Relaxed structures: Sc6TeO12

In Sc6TeO12, every O atom was replaced by S or Se. Each began in the structure of Sc6TeO12, and the atoms and the lattice relaxed within its symmetry.

Sc6TeO12 (R-3), relaxed in r2SCAN (our DFT code):
{"group": "R-3", "cell": {"a": 9.253, "c": 8.735}, "sites": [["O", "18f", 0.0252, 0.807, 0.3959], ["O", "18f", 0.0286, 0.8405, 0.8821], ["Sc", "18f", 0.0342, 0.7851, 0.6399], ["Te", "3a", 0, 0, 0]]}

Sc6TeO12 (R-3), relaxed in SOGGA (VASP):
{"group": "R-3", "cell": {"a": 9.216, "c": 8.71}, "sites": [["O", "18f", 0.0261, 0.8076, 0.3961], ["O", "18f", 0.0313, 0.8403, 0.8819], ["Sc", "18f", 0.0348, 0.7847, 0.6392], ["Te", "3a", 0, 0, 0]]}

Sc6TeS12 (R-3), relaxed in SOGGA (VASP):
{"group": "R-3", "cell": {"a": 11.19, "c": 10.517}, "sites": [["S", "18f", 0.0295, 0.8149, 0.391], ["S", "18f", 0.0759, 0.8536, 0.8791], ["Sc", "18f", 0.04, 0.7734, 0.6303], ["Te", "3a", 0, 0, 0]]}

Sc6TeSe12 (R-3), relaxed in PBEsol (our DFT code):
{"group": "R-3", "cell": {"a": 11.925, "c": 10.96}, "sites": [["Sc", "18f", 0.038, 0.7741, 0.6301], ["Se", "18f", 0.0293, 0.816, 0.3881], ["Se", "18f", 0.0715, 0.8469, 0.8793], ["Te", "3a", 0, 0, 0]]}

Sc6TeSe12 (R-3), relaxed in SOGGA (VASP):
{"group": "R-3", "cell": {"a": 11.891, "c": 10.905}, "sites": [["Sc", "18f", 0.0388, 0.7736, 0.6298], ["Se", "18f", 0.0295, 0.8167, 0.3872], ["Se", "18f", 0.0726, 0.8483, 0.8795], ["Te", "3a", 0, 0, 0]]}
